Relaxed surfaces of LaSnO (P4/nmm)

Miller indices refer to the conventional cell with roughly a = 4.1 Å, c = 8.4 Å. A slab's termination, or an adsorbate's site, needn't be the most stable one. Unless it was free, the lattice is the bulk crystal's, which may come from another functional.

A (001) slab (4 La, 4 O and 4 Sn atoms), relaxed in r2SCAN+rVV10 with the first 6 atoms held:
12
Lattice="4.0666 0 0 0 4.0666 0 0 0 30.0322" pbc="T T F"
La 1.017 1.017 6.735
O 3.05 1.017 7.816
O 1.017 3.05 7.816
La 3.05 3.05 9.164
Sn 1.017 1.017 11.369
Sn 3.05 3.05 12.577
La 1.017 1.017 14.923
O 3.05 1.017 16.143
O 1.017 3.05 16.143
La 3.05 3.05 17.339
Sn 1.017 1.017 19.808
Sn 3.05 3.05 20.952

A (001) slab (4 La, 4 O and 4 Sn atoms), relaxed in r2SCAN+rVV10 with the first 6 atoms held:
12
Lattice="4.0666 0 0 0 4.0666 0 0 0 30.0322" pbc="T T F"
Sn 3.05 3.05 6.547
Sn 1.017 1.017 7.698
La 3.05 3.05 10.156
O 3.05 1.017 11.367
O 1.017 3.05 11.367
La 1.017 1.017 12.577
Sn 3.05 3.05 14.956
Sn 1.017 1.017 16.106
La 3.05 3.05 18.346
O 3.05 1.017 19.698
O 1.017 3.05 19.698
La 1.017 1.017 20.777

A (001) slab with H added as an adsorbate (1 H, 16 La, 16 O and 16 Sn atoms), relaxed in r2SCAN+rVV10 with the first 24 atoms held:
49
Lattice="8.1332 0 0 0 8.1332 0 0 0 30.0322" pbc="T T F"
Sn 3.05 3.05 6.547
Sn 7.117 3.05 6.547
Sn 3.05 7.117 6.547
Sn 7.117 7.117 6.547
Sn 1.017 1.017 7.698
Sn 5.083 1.017 7.698
Sn 1.017 5.083 7.698
Sn 5.083 5.083 7.698
La 3.05 3.05 10.156
La 7.117 3.05 10.156
La 3.05 7.117 10.156
La 7.117 7.117 10.156
O 3.05 1.017 11.367
O 7.117 1.017 11.367
O 1.017 3.05 11.367
O 5.083 3.05 11.367
O 3.05 5.083 11.367
O 7.117 5.083 11.367
O 1.017 7.117 11.367
O 5.083 7.117 11.367
La 1.017 1.017 12.577
La 5.083 1.017 12.577
La 1.017 5.083 12.577
La 5.083 5.083 12.577
Sn 3.05 3.05 14.946
Sn 7.117 3.05 14.947
Sn 3.05 7.117 14.947
Sn 7.117 7.117 14.958
Sn 0.999 0.999 16.111
Sn 5.101 0.999 16.111
Sn 0.999 5.101 16.111
Sn 5.101 5.101 16.111
La 3.05 3.05 18.317
La 7.117 3.05 18.36
La 3.05 7.117 18.36
La 7.117 7.117 18.465
O 3.05 1.006 19.611
O 1.006 3.05 19.611
O 5.094 3.05 19.611
O 3.05 5.094 19.611
O 7.117 1.03 19.784
O 7.117 5.07 19.784
O 1.03 7.117 19.784
O 5.07 7.117 19.784
La 1.079 1.079 20.797
La 5.021 1.079 20.797
La 1.079 5.021 20.797
La 5.021 5.021 20.797
H 3.05 3.05 21.727
